Relaxed structures from a DFT study of PhSH adsorbed on bare monoclinic WO3(001)

They can include metastable forms and reference structures, such as a clean host or a free molecule. Learned potentials proposed many of the starting structures, and made any amorphous part.

A slab (C6H6O96SW32), relaxed in r2SCAN+rVV10 with the first 64 atoms held:
141
Lattice="10.4162 0 0 -0.0416 10.4161 0 0 0 37" pbc="T T F"
O 4.424 1.112 5
O 9.318 1.441 5.007
O 9.612 6.32 5
O 4.089 6.649 5.007
W 4.149 1.048 6.661
W 9.277 1.123 6.662
O 8.126 4.812 6.746
O 2.88 4.854 6.699
W 4.048 6.331 6.662
W 9.336 6.256 6.661
O 2.897 10.02 6.746
O 8.067 10.062 6.699
O 2.665 2.281 6.782
O 5.561 5.127 6.781
O 7.852 7.489 6.782
O 0.332 10.335 6.781
O 7.856 2.3 7.171
O 0.109 2.528 7.24
O 5.28 2.561 7.194
O 0.368 5.108 7.168
O 2.628 7.508 7.171
O 5.297 7.737 7.24
O 0.051 7.769 7.194
O 5.555 10.316 7.168
W 1.564 3.659 7.407
W 6.673 3.763 7.408
W 6.751 8.867 7.407
W 1.444 8.971 7.408
O 9.296 0.739 8.964
O 3.805 1.02 8.976
O 4.067 5.947 8.964
O 8.992 6.228 8.976
O 1.916 3.687 9.095
O 6.723 4.072 9.104
O 7.103 8.895 9.095
O 1.494 9.28 9.104
W 4.215 0.994 10.665
W 9.344 1.102 10.664
O 0.459 2.131 10.727
O 5.624 2.179 10.667
O 8.207 2.538 10.728
O 0.05 4.708 10.725
W 9.402 6.202 10.665
W 4.115 6.31 10.664
O 5.646 7.339 10.727
O 0.395 7.387 10.667
O 2.978 7.746 10.728
O 5.237 9.916 10.725
O 3.039 2.491 11.233
O 5.211 4.751 11.222
O 2.626 5.152 11.223
O 8.226 7.699 11.233
O -0.018 9.959 11.222
O 7.813 10.36 11.223
W 1.601 3.622 11.293
W 6.707 3.693 11.293
O 7.883 5.107 11.284
W 6.788 8.83 11.293
W 1.478 8.902 11.293
O 2.654 10.315 11.284
O 4.554 1.029 12.857
O 9.432 1.367 12.868
O 9.741 6.237 12.857
O 4.203 6.575 12.868
O 6.743 3.257 12.978
O 1.198 3.589 12.987
O 1.51 8.463 12.977
O 6.386 8.794 12.987
W 9.459 0.915 14.548
W 4.151 0.991 14.548
O 3.065 4.715 14.54
W 4.23 6.124 14.549
O 8.247 9.926 14.536
O 2.716 2.128 14.594
O 8.324 4.677 14.637
O 5.742 5.086 14.626
W 9.345 6.201 14.561
O 7.914 7.34 14.614
O 3.094 9.877 14.606
O 0.512 10.293 14.624
O 7.967 2.086 15.111
O 5.292 2.493 15.106
O 0.495 5.125 15.115
O 2.74 7.293 15.113
O 0.073 7.705 15.125
O 5.672 10.333 15.115
O 0.13 2.441 15.188
W 6.82 3.514 15.177
W 1.536 3.615 15.17
O 5.32 7.647 15.187
W 1.599 8.726 15.18
W 6.722 8.826 15.171
O 9.425 0.525 16.72
O 3.829 0.946 16.724
O 4.198 5.742 16.73
O 9.069 6.157 16.779
O 1.98 3.591 16.854
O 6.849 3.857 16.882
O 7.156 8.814 16.856
O 1.67 9.108 16.878
W 4.212 0.932 18.406
W 9.5 0.856 18.411
W 4.274 6.061 18.424
W 9.431 6.16 18.485
O 0.486 2.042 18.58
O 5.648 2.071 18.629
O 0.169 4.679 18.59
O 5.673 7.246 18.597
O 0.453 7.326 18.554
O 5.337 9.903 18.568
O 8.323 2.325 18.669
O 3.104 7.542 18.694
O 3.108 2.34 19.05
W 1.642 3.546 19.129
O 5.349 4.683 19.067
O 2.794 5.032 19.098
O 8.015 4.976 19.068
O 8.28 7.568 19.058
W 6.82 8.768 19.132
O 0.143 9.91 19.056
O 7.989 10.243 19.097
W 6.896 3.5 19.16
W 1.677 8.715 19.161
O 2.838 10.203 19.154
O 6.9 3.224 20.833
O 1.293 3.465 20.785
O 1.603 8.406 20.824
O 6.435 8.738 20.776
S 10.005 5.986 21.257
H 9.491 4.753 21.407
C 8.788 6.852 22.212
H 7.355 5.242 22.258
H 10.04 8.597 22.331
C 7.592 6.247 22.588
C 9.099 8.146 22.622
C 6.711 6.946 23.403
C 8.199 8.834 23.425
H 5.782 6.476 23.704
H 8.435 9.842 23.745
C 7.011 8.235 23.823
H 6.315 8.775 24.453

A slab (C6H6O96SW32), relaxed in r2SCAN+rVV10 with the first 64 atoms held:
141
Lattice="10.4162 0 0 -0.0416 10.4161 0 0 0 37" pbc="T T F"
O 4.424 1.112 5
O 9.318 1.441 5.007
O 9.612 6.32 5
O 4.089 6.649 5.007
W 4.149 1.048 6.661
W 9.277 1.123 6.662
O 8.126 4.812 6.746
O 2.88 4.854 6.699
W 4.048 6.331 6.662
W 9.336 6.256 6.661
O 2.897 10.02 6.746
O 8.067 10.062 6.699
O 2.665 2.281 6.782
O 5.561 5.127 6.781
O 7.852 7.489 6.782
O 0.332 10.335 6.781
O 7.856 2.3 7.171
O 0.109 2.528 7.24
O 5.28 2.561 7.194
O 0.368 5.108 7.168
O 2.628 7.508 7.171
O 5.297 7.737 7.24
O 0.051 7.769 7.194
O 5.555 10.316 7.168
W 1.564 3.659 7.407
W 6.673 3.763 7.408
W 6.751 8.867 7.407
W 1.444 8.971 7.408
O 9.296 0.739 8.964
O 3.805 1.02 8.976
O 4.067 5.947 8.964
O 8.992 6.228 8.976
O 1.916 3.687 9.095
O 6.723 4.072 9.104
O 7.103 8.895 9.095
O 1.494 9.28 9.104
W 4.215 0.994 10.665
W 9.344 1.102 10.664
O 0.459 2.131 10.727
O 5.624 2.179 10.667
O 8.207 2.538 10.728
O 0.05 4.708 10.725
W 9.402 6.202 10.665
W 4.115 6.31 10.664
O 5.646 7.339 10.727
O 0.395 7.387 10.667
O 2.978 7.746 10.728
O 5.237 9.916 10.725
O 3.039 2.491 11.233
O 5.211 4.751 11.222
O 2.626 5.152 11.223
O 8.226 7.699 11.233
O -0.018 9.959 11.222
O 7.813 10.36 11.223
W 1.601 3.622 11.293
W 6.707 3.693 11.293
O 7.883 5.107 11.284
W 6.788 8.83 11.293
W 1.478 8.902 11.293
O 2.654 10.315 11.284
O 4.554 1.029 12.857
O 9.432 1.367 12.868
O 9.741 6.237 12.857
O 4.203 6.575 12.868
O 6.735 3.248 12.976
O 1.207 3.595 12.989
O 1.509 8.455 12.976
O 6.391 8.8 12.988
W 9.47 0.92 14.547
W 4.147 0.986 14.549
W 9.332 6.192 14.548
O 8.253 9.926 14.548
O 2.722 2.134 14.609
O 3.066 4.726 14.581
O 8.32 4.666 14.594
O 5.742 5.085 14.618
W 4.243 6.135 14.56
O 7.91 7.34 14.614
O 3.092 9.879 14.602
O 0.516 10.29 14.6
O 7.967 2.08 15.117
O 5.292 2.492 15.131
O 0.482 5.125 15.121
O 2.742 7.3 15.122
O 0.066 7.697 15.126
O 5.675 10.339 15.113
O 0.129 2.444 15.166
W 6.82 3.507 15.172
W 1.538 3.623 15.176
O 5.326 7.659 15.179
W 1.588 8.718 15.171
W 6.731 8.84 15.178
O 9.481 0.529 16.713
O 3.827 0.906 16.738
O 9.004 6.115 16.731
O 4.256 5.793 16.769
O 1.933 3.569 16.869
O 6.891 3.899 16.866
O 7.151 8.836 16.868
O 1.637 9.116 16.867
W 9.509 0.861 18.407
W 4.199 0.966 18.422
W 9.384 6.166 18.413
O 5.659 2.079 18.529
W 4.304 6.096 18.486
O 0.429 7.275 18.538
O 8.337 2.332 18.57
O 5.718 7.282 18.611
O 3.081 7.556 18.585
O 0.492 2.033 18.68
O 0.138 4.693 18.669
O 5.346 9.923 18.707
O 5.394 4.67 19.045
O 2.793 5.002 19.008
O 8.308 7.56 19.044
O 0.139 9.885 19.042
O 3.107 2.334 19.062
W 6.912 3.497 19.127
W 1.67 8.713 19.125
O 8.011 10.254 19.105
W 1.614 3.58 19.158
O 8.065 4.981 19.164
W 6.819 8.796 19.166
O 2.83 10.183 19.151
O 6.897 3.072 20.76
O 1.383 3.564 20.839
O 1.614 8.328 20.774
O 6.568 8.696 20.837
S 4.154 6.656 21.266
H 2.923 6.145 21.433
C 5.032 5.438 22.209
H 3.428 3.998 22.261
H 6.774 6.695 22.318
C 4.434 4.238 22.585
C 6.329 5.75 22.609
C 5.142 3.356 23.39
C 7.027 4.849 23.402
H 4.679 2.423 23.69
H 8.036 5.087 23.715
C 6.435 3.658 23.801
H 6.983 2.961 24.422

A slab (C6H6O96SW32), relaxed in r2SCAN+rVV10 with the first 64 atoms held:
141
Lattice="10.4162 0 0 -0.0416 10.4161 0 0 0 37" pbc="T T F"
O 4.424 1.112 5
O 9.318 1.441 5.007
O 9.612 6.32 5
O 4.089 6.649 5.007
W 4.149 1.048 6.661
W 9.277 1.123 6.662
O 8.126 4.812 6.746
O 2.88 4.854 6.699
W 4.048 6.331 6.662
W 9.336 6.256 6.661
O 2.897 10.02 6.746
O 8.067 10.062 6.699
O 2.665 2.281 6.782
O 5.561 5.127 6.781
O 7.852 7.489 6.782
O 0.332 10.335 6.781
O 7.856 2.3 7.171
O 0.109 2.528 7.24
O 5.28 2.561 7.194
O 0.368 5.108 7.168
O 2.628 7.508 7.171
O 5.297 7.737 7.24
O 0.051 7.769 7.194
O 5.555 10.316 7.168
W 1.564 3.659 7.407
W 6.673 3.763 7.408
W 6.751 8.867 7.407
W 1.444 8.971 7.408
O 9.296 0.739 8.964
O 3.805 1.02 8.976
O 4.067 5.947 8.964
O 8.992 6.228 8.976
O 1.916 3.687 9.095
O 6.723 4.072 9.104
O 7.103 8.895 9.095
O 1.494 9.28 9.104
W 4.215 0.994 10.665
W 9.344 1.102 10.664
O 0.459 2.131 10.727
O 5.624 2.179 10.667
O 8.207 2.538 10.728
O 0.05 4.708 10.725
W 9.402 6.202 10.665
W 4.115 6.31 10.664
O 5.646 7.339 10.727
O 0.395 7.387 10.667
O 2.978 7.746 10.728
O 5.237 9.916 10.725
O 3.039 2.491 11.233
O 5.211 4.751 11.222
O 2.626 5.152 11.223
O 8.226 7.699 11.233
O -0.018 9.959 11.222
O 7.813 10.36 11.223
W 1.601 3.622 11.293
W 6.707 3.693 11.293
O 7.883 5.107 11.284
W 6.788 8.83 11.293
W 1.478 8.902 11.293
O 2.654 10.315 11.284
O 4.554 1.029 12.857
O 9.432 1.367 12.868
O 9.741 6.237 12.857
O 4.203 6.575 12.868
O 6.735 3.258 12.979
O 1.196 3.595 12.987
O 1.51 8.461 12.977
O 6.381 8.801 12.986
W 9.46 0.915 14.547
W 4.144 0.997 14.548
W 9.329 6.204 14.548
O 8.246 9.924 14.531
O 2.718 2.139 14.592
O 3.056 4.728 14.558
O 8.315 4.675 14.612
O 5.733 5.087 14.649
W 4.23 6.134 14.561
O 7.901 7.343 14.596
O 3.089 9.886 14.619
O 0.513 10.292 14.611
O 7.966 2.08 15.106
O 5.293 2.495 15.123
O 0.473 5.126 15.124
O 2.735 7.302 15.116
O 0.062 7.703 15.116
O 5.669 10.342 15.117
O 0.129 2.438 15.183
W 6.822 3.511 15.178
W 1.528 3.626 15.168
O 5.316 7.659 15.183
W 1.586 8.725 15.179
W 6.719 8.839 15.17
O 9.439 0.496 16.708
O 3.822 0.952 16.73
O 9.002 6.169 16.734
O 4.197 5.795 16.782
O 1.962 3.595 16.852
O 6.903 3.863 16.881
O 7.154 8.823 16.855
O 1.629 9.096 16.881
W 9.525 0.833 18.398
W 4.186 0.973 18.416
W 9.368 6.177 18.419
O 0.499 2.033 18.539
W 4.299 6.058 18.504
O 5.671 2.058 18.591
O 0.131 4.709 18.601
O 0.413 7.293 18.619
O 5.693 7.271 18.593
O 3.081 7.56 18.649
O 5.32 9.913 18.638
O 8.354 2.321 18.662
O 5.388 4.636 19.003
O 3.106 2.354 19.053
W 6.931 3.472 19.149
W 1.591 3.574 19.117
O 2.774 5.014 19.076
O 8.054 4.984 19.145
O 8.278 7.561 19.059
W 6.794 8.801 19.142
O 0.137 9.898 19.068
O 2.817 10.204 19.131
O 7.99 10.248 19.077
W 1.69 8.696 19.154
O 6.872 3.162 20.813
O 1.226 3.457 20.761
O 1.676 8.392 20.826
O 6.492 8.746 20.805
S 4.524 6.465 21.304
H 3.724 7.537 21.447
H 4.984 3.753 21.96
C 3.525 5.318 22.217
C 4.037 4.036 22.402
H 1.928 6.697 22.645
C 2.322 5.701 22.803
C 3.33 3.132 23.184
H 3.726 2.135 23.33
C 1.635 4.787 23.591
C 2.134 3.506 23.785
H 0.699 5.082 24.049
H 1.589 2.798 24.395

A slab (C6H6O96SW32), relaxed in r2SCAN+rVV10 with the first 64 atoms held:
141
Lattice="10.4162 0 0 -0.0416 10.4161 0 0 0 37" pbc="T T F"
O 4.424 1.112 5
O 9.318 1.441 5.007
O 9.612 6.32 5
O 4.089 6.649 5.007
W 4.149 1.048 6.661
W 9.277 1.123 6.662
O 8.126 4.812 6.746
O 2.88 4.854 6.699
W 4.048 6.331 6.662
W 9.336 6.256 6.661
O 2.897 10.02 6.746
O 8.067 10.062 6.699
O 2.665 2.281 6.782
O 5.561 5.127 6.781
O 7.852 7.489 6.782
O 0.332 10.335 6.781
O 7.856 2.3 7.171
O 0.109 2.528 7.24
O 5.28 2.561 7.194
O 0.368 5.108 7.168
O 2.628 7.508 7.171
O 5.297 7.737 7.24
O 0.051 7.769 7.194
O 5.555 10.316 7.168
W 1.564 3.659 7.407
W 6.673 3.763 7.408
W 6.751 8.867 7.407
W 1.444 8.971 7.408
O 9.296 0.739 8.964
O 3.805 1.02 8.976
O 4.067 5.947 8.964
O 8.992 6.228 8.976
O 1.916 3.687 9.095
O 6.723 4.072 9.104
O 7.103 8.895 9.095
O 1.494 9.28 9.104
W 4.215 0.994 10.665
W 9.344 1.102 10.664
O 0.459 2.131 10.727
O 5.624 2.179 10.667
O 8.207 2.538 10.728
O 0.05 4.708 10.725
W 9.402 6.202 10.665
W 4.115 6.31 10.664
O 5.646 7.339 10.727
O 0.395 7.387 10.667
O 2.978 7.746 10.728
O 5.237 9.916 10.725
O 3.039 2.491 11.233
O 5.211 4.751 11.222
O 2.626 5.152 11.223
O 8.226 7.699 11.233
O -0.018 9.959 11.222
O 7.813 10.36 11.223
W 1.601 3.622 11.293
W 6.707 3.693 11.293
O 7.883 5.107 11.284
W 6.788 8.83 11.293
W 1.478 8.902 11.293
O 2.654 10.315 11.284
O 4.554 1.029 12.857
O 9.432 1.367 12.868
O 9.741 6.237 12.857
O 4.203 6.575 12.868
O 6.744 3.254 12.977
O 1.195 3.59 12.986
O 1.511 8.463 12.977
O 6.387 8.795 12.988
W 9.463 0.916 14.549
W 4.147 0.993 14.547
O 3.065 4.715 14.538
W 4.234 6.122 14.548
O 8.248 9.927 14.542
O 2.714 2.13 14.589
O 8.325 4.676 14.64
O 5.744 5.083 14.619
W 9.344 6.201 14.561
O 7.913 7.34 14.617
O 3.092 9.877 14.608
O 0.513 10.293 14.624
O 7.967 2.083 15.113
O 5.291 2.492 15.107
O 0.494 5.127 15.116
O 2.741 7.292 15.116
O 0.073 7.705 15.121
O 5.668 10.333 15.116
O 0.129 2.442 15.185
W 6.821 3.51 15.176
W 1.536 3.619 15.169
O 5.321 7.647 15.185
W 1.6 8.723 15.18
W 6.721 8.83 15.17
O 9.441 0.53 16.728
O 3.813 0.949 16.718
O 4.209 5.733 16.721
O 9.076 6.163 16.787
O 1.978 3.592 16.852
O 6.851 3.856 16.88
O 7.151 8.819 16.856
O 1.662 9.097 16.882
W 9.511 0.848 18.422
W 4.194 0.945 18.401
W 4.284 6.051 18.415
W 9.405 6.162 18.5
O 0.49 2.041 18.609
O 5.652 2.065 18.61
O 0.165 4.681 18.605
O 5.671 7.246 18.597
O 0.451 7.314 18.589
O 5.328 9.909 18.565
O 8.331 2.325 18.678
O 3.11 7.548 18.674
O 3.114 2.353 19.039
O 8.268 7.576 19.047
W 1.63 3.563 19.136
O 5.347 4.675 19.055
O 2.792 5.048 19.091
O 8.001 4.975 19.069
W 6.802 8.784 19.127
O 0.146 9.9 19.062
O 2.829 10.206 19.146
O 7.988 10.247 19.097
W 6.896 3.478 19.158
W 1.687 8.699 19.152
O 6.868 3.205 20.829
O 1.336 3.487 20.799
O 1.633 8.382 20.822
O 6.42 8.75 20.771
S 9.849 5.898 21.272
H 0.5 6.716 21.388
C 8.708 6.874 22.212
H 7.297 5.248 22.272
H 9.941 8.635 22.318
C 7.514 6.262 22.588
C 9.011 8.169 22.622
C 6.621 6.96 23.389
C 8.111 8.847 23.433
H 5.691 6.488 23.683
C 6.92 8.246 23.82
H 8.344 9.854 23.758
H 6.221 8.784 24.448

A slab (C6H6O96SW32), relaxed in r2SCAN+rVV10 with the first 64 atoms held:
141
Lattice="10.4162 0 0 -0.0416 10.4161 0 0 0 37" pbc="T T F"
O 4.424 1.112 5
O 9.318 1.441 5.007
O 9.612 6.32 5
O 4.089 6.649 5.007
W 4.149 1.048 6.661
W 9.277 1.123 6.662
O 8.126 4.812 6.746
O 2.88 4.854 6.699
W 4.048 6.331 6.662
W 9.336 6.256 6.661
O 2.897 10.02 6.746
O 8.067 10.062 6.699
O 2.665 2.281 6.782
O 5.561 5.127 6.781
O 7.852 7.489 6.782
O 0.332 10.335 6.781
O 7.856 2.3 7.171
O 0.109 2.528 7.24
O 5.28 2.561 7.194
O 0.368 5.108 7.168
O 2.628 7.508 7.171
O 5.297 7.737 7.24
O 0.051 7.769 7.194
O 5.555 10.316 7.168
W 1.564 3.659 7.407
W 6.673 3.763 7.408
W 6.751 8.867 7.407
W 1.444 8.971 7.408
O 9.296 0.739 8.964
O 3.805 1.02 8.976
O 4.067 5.947 8.964
O 8.992 6.228 8.976
O 1.916 3.687 9.095
O 6.723 4.072 9.104
O 7.103 8.895 9.095
O 1.494 9.28 9.104
W 4.215 0.994 10.665
W 9.344 1.102 10.664
O 0.459 2.131 10.727
O 5.624 2.179 10.667
O 8.207 2.538 10.728
O 0.05 4.708 10.725
W 9.402 6.202 10.665
W 4.115 6.31 10.664
O 5.646 7.339 10.727
O 0.395 7.387 10.667
O 2.978 7.746 10.728
O 5.237 9.916 10.725
O 3.039 2.491 11.233
O 5.211 4.751 11.222
O 2.626 5.152 11.223
O 8.226 7.699 11.233
O -0.018 9.959 11.222
O 7.813 10.36 11.223
W 1.601 3.622 11.293
W 6.707 3.693 11.293
O 7.883 5.107 11.284
W 6.788 8.83 11.293
W 1.478 8.902 11.293
O 2.654 10.315 11.284
O 4.554 1.029 12.857
O 9.432 1.367 12.868
O 9.741 6.237 12.857
O 4.203 6.575 12.868
O 6.746 3.247 12.975
O 1.194 3.596 12.986
O 1.512 8.462 12.978
O 6.388 8.808 12.989
W 4.142 1.002 14.548
O 3.055 4.722 14.54
W 4.243 6.12 14.546
W 9.331 6.208 14.549
W 9.471 0.927 14.554
O 2.715 2.141 14.593
O 8.321 4.675 14.619
O 5.747 5.077 14.598
O 7.906 7.349 14.591
O 3.088 9.887 14.615
O 8.25 9.938 14.577
O 0.509 10.293 14.624
O 7.972 2.084 15.126
O 5.296 2.493 15.116
O 0.478 5.133 15.127
O 2.746 7.293 15.126
O 0.068 7.701 15.121
O 5.659 10.334 15.131
O 0.13 2.449 15.176
W 6.827 3.51 15.181
W 1.533 3.635 15.175
O 5.322 7.645 15.178
W 1.599 8.717 15.175
W 6.718 8.839 15.172
O 3.801 0.98 16.737
O 4.25 5.684 16.69
O 8.99 6.162 16.739
O 9.489 0.575 16.797
O 1.95 3.601 16.864
O 6.876 3.876 16.882
O 7.145 8.8 16.858
O 1.645 9.104 16.872
W 4.162 0.989 18.424
W 4.294 6.039 18.379
W 9.351 6.197 18.427
W 9.53 0.834 18.505
O 3.116 7.538 18.541
O 5.634 2.093 18.624
O 0.416 7.299 18.565
O 5.674 7.258 18.57
O 5.329 9.94 18.593
O 0.479 2.075 18.709
O 8.313 2.312 18.719
O 0.146 4.734 18.654
O 3.079 2.363 19.074
O 5.384 4.702 19.05
O 8.062 4.975 19.141
O 2.815 5.053 19.053
O 8.267 7.557 19.068
W 1.709 8.666 19.124
W 6.752 8.795 19.123
O 0.174 9.877 19.093
O 2.839 10.186 19.144
O 7.986 10.209 19.076
W 6.913 3.482 19.183
W 1.59 3.616 19.167
O 6.843 3.204 20.848
O 1.351 3.633 20.84
O 1.752 8.249 20.761
O 6.395 8.722 20.775
H 9.477 2.477 21.451
H 7.506 1.004 21.8
C 9.609 1.453 21.782
C 8.503 0.633 22.001
H 1.326 1.625 21.985
C 0.467 0.978 22.102
C 8.628 9.759 22.482
H 7.767 9.123 22.636
C 0.599 10.111 22.589
C 9.909 9.272 22.748
H 1.59 9.755 22.834
H 0.965 7.52 23.182
S 10.044 7.602 23.27
